Relaxed crystal structures

SbBO3 (P21/c), no spin, relaxed in r2SCAN:
{"group": "P2_1/n", "cell": {"a": 4.748, "b": 8.683, "c": 7.037, "beta": 96.33}, "sites": [["Sb", "4e", 0.2133, 0.9422, 0.7599], ["B", "4e", 0.7754, 0.7566, 0.8997], ["O", "4e", 0.6134, 0.8744, 0.8144], ["O", "4e", 0.0586, 0.7546, 0.8773], ["O", "4e", 0.6602, 0.6426, 0.001]]}

SbBO3 (P-1), no spin, relaxed in r2SCAN:
{"group": "P-1", "cell": {"a": 4.831, "b": 6.432, "c": 4.746, "alpha": 75.59, "beta": 93.4, "gamma": 93.12}, "sites": [["Sb", "2i", 0.1972, 0.2614, 0.7646], ["B", "2i", 0.7047, 0.3006, 0.1306], ["O", "2i", 0.8465, 0.1906, -0.0269], ["O", "2i", 0.8447, 0.42, 0.3027], ["O", "2i", 0.4217, 0.2793, 0.128]]}

SbBO3 (P21/c), relaxed in r2SCAN:
{"group": "P2_1/c", "cell": {"a": 6.741, "b": 4.895, "c": 8.578, "beta": 101.95}, "sites": [["Sb", "4e", 0.2457, 0.2467, 0.8872], ["B", "4e", 0.1829, 0.7373, 0.0772], ["O", "4e", 0.3051, 0.8911, 0.0021], ["O", "4e", 0.0474, 0.8558, 0.1564], ["O", "4e", 0.206, 0.4571, 0.0824]]}

SbBO3 (P21/c), no spin, relaxed in r2SCAN:
{"group": "P2_1/c", "cell": {"a": 6.518, "b": 4.796, "c": 9.703, "beta": 103.87}, "sites": [["Sb", "4e", 0.2449, 0.2622, 0.1392], ["B", "4e", 0.1945, 0.718, 0.3197], ["O", "4e", 0.2716, 0.8893, 0.2304], ["O", "4e", 0.0671, 0.8056, 0.4052], ["O", "4e", 0.2545, 0.4425, 0.3254]]}

SbBO3 (P21/c), relaxed in r2SCAN:
{"group": "P2_1/c", "cell": {"a": 4.763, "b": 4.813, "c": 12.942, "beta": 104.42}, "sites": [["Sb", "4e", 0.7703, 0.2284, 0.1181], ["B", "4e", 0.1338, 0.7176, 0.0997], ["O", "4e", 0.9828, 0.8746, 0.157], ["O", "4e", 0.3006, 0.8403, 0.0393], ["O", "4e", 0.1281, 0.4345, 0.1089]]}
